Relaxed point defects in NaBiO3 (R-3)

Each is one defect in a periodic cell, named by the atoms that it adds and removes. Nearby atoms may have rearranged, and its site needn't be the most stable one. Unless it was free, the lattice is the bulk crystal's, which may come from another functional.

One interstitial Bi atom (Bi13Na12O36, charge +3), loosely relaxed in r2SCAN:
61
Lattice="2.7937 8.0648 -5.302 8.3812 1.613 5.302 8.3812 -1.613 -5.302" pbc="T T T"
O 9.328 6.702 -9.105
Bi 11.139 6.494 -8.119
O 10.185 1.842 -6.939
O 10.472 4.746 -6.904
O 12.79 6.518 -6.773
O 7.181 6.663 -6.709
Na 8.24 4.934 -5.793
Na 14.101 4.884 -5.769
Bi 11.157 3.195 -5.297
Na 5.593 6.419 -4.884
Na 16.721 6.495 -4.904
Na 8.21 1.517 -4.825
Na 11.183 6.607 -4.813
O 3.886 3.473 -4.076
O 3.413 6.509 -4.077
O 6.744 4.609 -3.867
O 14.594 6.332 -3.877
O 6.554 8.323 -3.878
O 9.517 -0.104 -3.793
O 6.253 1.484 -3.791
O 14.854 3.451 -3.826
O 9.105 6.276 -3.833
O 12.147 8.344 -3.839
O 11.848 1.651 -3.678
O 9.496 3.351 -3.666
O 12.135 4.559 -3.67
Bi 2.756 4.852 -3.029
Bi 5.593 3.199 -2.82
Bi 16.703 3.191 -2.829
Bi 8.376 8.027 -2.85
Bi 13.951 8.057 -2.829
Bi 11.172 -0.086 -2.452
Bi 8.348 4.818 -2.468
Bi 13.995 4.844 -2.468
Bi 5.553 -0.007 -2.431
Bi 11.185 3.168 -2.263
O 4.444 4.67 -1.622
O 12.982 -0.299 -1.47
O 15.847 4.591 -1.479
O 7.688 6.53 -1.489
O 13.306 6.523 -1.458
O 7.367 -0.314 -1.389
O 4.837 1.749 -1.446
O 16.095 1.709 -1.416
O 7.196 3.409 -1.421
O 9.982 8.244 -1.45
O 10.532 1.521 -1.198
O 12.959 3.445 -1.24
O 10.057 4.547 -1.214
Na 11.163 6.484 -0.777
Na 2.779 1.393 -0.453
Na 13.969 1.53 -0.379
Na 8.342 1.591 -0.406
Na 5.709 3.099 0.51
Na 11.131 3.158 0.786
O 9.368 6.193 1.237
O 6.738 1.364 1.428
O 12.327 1.406 1.471
O 8.989 3.118 1.46
Bi 8.352 1.593 2.843
O 10.158 1.305 3.852

Na in place of one O atom (Bi12Na13O35, charge +3), loosely relaxed in r2SCAN:
60
Lattice="2.7937 8.0648 -5.302 8.3812 1.613 5.302 8.3812 -1.613 -5.302" pbc="T T T"
O 9.137 6.645 -9.227
Bi 10.93 6.342 -8.312
O 10.036 1.782 -6.702
O 10.672 4.983 -6.708
O 7.295 6.648 -6.628
Na 8.402 4.807 -5.713
Na 14.026 4.592 -5.62
Na 8.368 1.64 -4.858
Na 16.694 6.286 -4.849
Na 11.042 6.453 -4.763
Na 5.594 6.39 -4.731
O 11.877 1.746 -4.114
O 6.635 8.327 -4.031
O 6.238 1.465 -3.874
O 6.744 4.625 -3.87
O 3.485 6.329 -3.85
O 9.476 -0.323 -3.816
O 3.772 3.483 -3.829
O 9.365 3.503 -3.845
O 14.971 3.495 -3.837
O 12.33 4.764 -3.828
O 9.031 6.334 -3.825
O 14.593 6.45 -3.785
O 12.22 8.286 -3.792
Bi 11.31 0.176 -2.967
Bi 5.605 3.207 -2.851
Bi 16.777 3.21 -2.787
Bi 11.169 3.341 -2.836
Bi 8.384 8.028 -2.804
Bi 5.52 0.01 -2.487
Bi 8.346 4.823 -2.468
Bi 13.996 4.823 -2.462
Bi 13.931 8.025 -2.52
Bi 2.822 4.792 -2.427
O 7.455 -0.322 -1.583
O 12.79 -0.281 -1.552
O 10.495 1.57 -1.641
O 12.811 3.345 -1.494
O 7.237 3.383 -1.453
O 4.654 4.569 -1.471
O 7.609 6.549 -1.473
O 4.956 1.712 -1.439
O 16.101 1.68 -1.443
O 10.158 4.562 -1.411
O 15.794 4.562 -1.431
O 9.982 8.259 -1.427
O 13.311 6.438 -1.288
Na 2.806 1.557 -0.775
Na 8.327 1.635 -0.511
Na 14.041 1.641 -0.493
Na 11.146 6.454 -0.403
Na 11.247 0.186 0.004
Na 5.682 3.216 0.387
Na 11.169 3.331 0.473
O 6.695 1.4 1.441
O 9.073 3.118 1.461
O 9.537 6.299 1.526
O 12.146 1.45 1.613
Bi 8.352 1.6 2.794
O 10.061 1.284 4.008
